Relaxed point defects in AcMgGa2 (Pnma)

Each is one defect in a periodic cell, named by the atoms that it adds and removes. Nearby atoms may have rearranged, and its site needn't be the most stable one. Unless it was free, the lattice is the bulk crystal's, which may come from another functional.

One Ac vacancy (Ac15Ga32Mg16), relaxed in PBEsol:
63
Lattice="7.4379 -8.9154 0 0 17.8309 0 0 0 11.8204" pbc="T T T"
Mg 4.688 -3.349 0.689
Mg 4.659 1.114 0.704
Mg 4.688 5.578 0.689
Mg 4.653 10.03 0.692
Ga 6.036 -5.592 1.723
Ga 6.018 -1.11 1.731
Ga 6.018 3.339 1.731
Ac 0.994 5.553 1.67
Ga 6.036 7.821 1.723
Ac 0.988 10.03 1.658
Ac 0.994 14.506 1.67
Ga 3.481 -1.144 1.99
Ga 3.481 3.373 1.99
Ga 3.482 7.805 1.976
Ga 3.482 12.255 1.976
Ga 7.206 -5.511 3.933
Ga 7.19 -1.099 3.949
Ga 7.19 3.328 3.949
Ga 7.206 7.74 3.933
Ga 2.305 -1.198 4.206
Ga 2.305 3.427 4.206
Ga 2.295 7.826 4.185
Ga 2.295 12.234 4.185
Ac 4.712 -3.353 4.272
Ac 4.696 1.114 4.26
Ac 4.712 5.582 4.272
Ac 4.734 10.03 4.257
Mg 0.986 1.114 5.057
Mg 0.964 5.619 5.238
Mg 0.971 10.03 5.231
Mg 0.964 14.441 5.238
Mg 6.459 -5.563 6.589
Mg 6.464 -1.115 6.609
Mg 6.464 3.344 6.609
Mg 6.459 7.791 6.589
Ga 5.137 -3.344 7.643
Ac 2.724 -1.115 7.553
Ga 5.147 1.114 7.635
Ac 2.724 3.344 7.553
Ga 5.137 5.573 7.643
Ac 2.724 7.799 7.572
Ga 5.118 10.03 7.616
Ac 2.724 12.261 7.572
Ga 0.219 1.114 7.788
Ga 0.247 5.567 7.894
Ga 0.261 10.03 7.885
Ga 0.247 14.492 7.894
Ga 3.988 1.114 9.842
Ga 3.971 -3.328 9.857
Ga 1.462 1.114 9.931
Ga 3.971 5.557 9.857
Ga 3.983 10.03 9.854
Ga 1.423 5.543 10.114
Ga 1.427 10.03 10.098
Ga 1.423 14.517 10.114
Ac 6.443 -5.581 10.16
Ac 6.442 -1.114 10.176
Ac 6.442 3.343 10.176
Ac 6.443 7.81 10.16
Mg 2.741 7.795 11.134
Mg 2.741 12.265 11.134
Mg 2.717 -1.068 11.16
Mg 2.717 3.297 11.16

One Mg vacancy (Ac16Ga32Mg15), relaxed in PBEsol:
63
Lattice="7.4379 -8.9154 0 0 17.8309 0 0 0 11.8204" pbc="T T T"
Mg 4.677 -3.343 0.689
Mg 4.664 1.096 0.693
Mg 4.717 5.578 0.707
Mg 4.717 10.019 0.691
Ac 0.993 14.446 1.631
Ga 6.022 -5.572 1.723
Ga 5.995 -1.118 1.732
Ac 0.996 1.159 1.673
Ga 6.012 3.319 1.723
Ac 1.008 5.566 1.666
Ac 1.008 10.026 1.664
Ga 6.1 7.817 1.788
Ga 3.412 -1.137 2.039
Ga 3.465 3.334 1.967
Ga 3.524 7.801 1.989
Ga 3.472 12.248 1.959
Ga 7.199 -1.115 3.939
Ga 7.177 3.299 3.939
Ga 7.178 -5.536 3.964
Ga 0.013 16.803 4.015
Ac 4.728 -3.342 4.226
Ac 4.681 1.087 4.24
Ga 2.311 3.319 4.214
Ga 2.318 7.802 4.19
Ga 2.313 12.263 4.185
Ac 4.75 5.579 4.26
Ac 4.773 10.031 4.259
Ga 0.914 1.204 5.201
Mg 0.985 5.579 5.228
Mg 0.984 10.026 5.226
Mg 0.934 14.459 5.22
Mg 6.442 -5.553 6.591
Mg 6.474 -1.112 6.597
Mg 6.454 3.32 6.596
Mg 6.46 7.79 6.602
Ac 2.7 3.31 7.531
Ga 5.107 -3.307 7.62
Ac 2.671 -1.083 7.587
Ga 5.132 1.089 7.63
Ga 5.122 5.551 7.62
Ac 2.73 7.794 7.561
Ga 5.094 10.04 7.6
Ac 2.716 12.27 7.555
Ga 0.206 1.127 7.801
Ga 0.241 5.573 7.875
Ga 0.253 10.022 7.881
Ga 0.24 14.481 7.878
Ga 3.961 -3.337 9.848
Ga 3.962 1.113 9.847
Ga 3.985 10.025 9.849
Ga 3.975 5.565 9.854
Ga 1.412 1.114 10.034
Ga 1.414 5.576 10.099
Ac 6.448 7.801 10.148
Ga 1.421 10.021 10.101
Ga 1.411 14.488 10.097
Ac 6.441 -5.562 10.15
Ac 6.432 -1.114 10.182
Ac 6.443 3.331 10.157
Mg 2.732 -1.11 11.143
Mg 2.745 3.342 11.115
Mg 2.766 7.801 11.137
Mg 2.755 12.25 11.116

One Ga vacancy (Ac16Ga31Mg16), relaxed in PBEsol:
63
Lattice="7.4379 -8.9154 0 0 17.8309 0 0 0 11.8204" pbc="T T T"
Mg 4.69 -3.357 0.692
Mg 4.683 1.114 0.691
Mg 4.69 5.586 0.692
Mg 4.675 10.03 0.7
Ac 0.983 10.03 1.647
Ga 6.026 -5.588 1.726
Ga 6.026 -1.123 1.708
Ga 6.026 3.352 1.708
Ac 0.998 5.555 1.65
Ga 6.026 7.817 1.726
Ac 0.998 14.504 1.65
Ac 1.008 1.114 1.757
Ga 3.474 -1.116 1.967
Ga 3.474 3.344 1.967
Ga 3.464 7.807 1.969
Ga 3.464 12.253 1.969
Ga 7.184 -1.12 3.939
Ga 7.184 3.349 3.939
Ga 7.188 -5.578 3.956
Ga 7.188 7.807 3.956
Ac 4.714 -3.35 4.249
Ga 2.306 -1.104 4.191
Ac 4.72 1.114 4.25
Ga 2.306 3.333 4.191
Ac 4.714 5.579 4.249
Ga 2.302 7.802 4.191
Ga 2.302 12.258 4.191
Ac 4.718 10.03 4.286
Mg 0.971 5.572 5.214
Mg 0.965 10.03 5.223
Mg 0.971 14.488 5.214
Mg 0.973 1.114 5.265
Mg 6.483 -5.585 6.613
Mg 6.458 -1.116 6.603
Mg 6.458 3.345 6.603
Mg 6.483 7.814 6.613
Ac 2.74 -1.149 7.542
Ac 2.74 3.378 7.542
Ga 5.146 -3.361 7.638
Ga 5.093 1.114 7.64
Ga 5.146 5.59 7.638
Ac 2.713 7.799 7.576
Ac 2.713 12.26 7.576
Ga 5.169 10.03 7.658
Ga 0.257 5.567 7.876
Ga 0.215 10.03 7.891
Ga 0.257 14.493 7.876
Ga 0.313 1.114 7.984
Ga 3.972 -3.383 9.851
Ga 3.891 1.114 9.859
Ga 3.972 5.612 9.851
Ga 3.946 10.03 9.859
Ga 1.41 5.544 10.102
Ga 1.398 10.03 10.103
Ga 1.41 14.516 10.102
Ac 6.419 -5.583 10.151
Ac 6.421 -1.123 10.162
Ac 6.421 3.351 10.162
Ac 6.419 7.811 10.151
Mg 2.794 -1.11 11.122
Mg 2.794 3.339 11.122
Mg 2.722 7.799 11.139
Mg 2.722 12.261 11.139
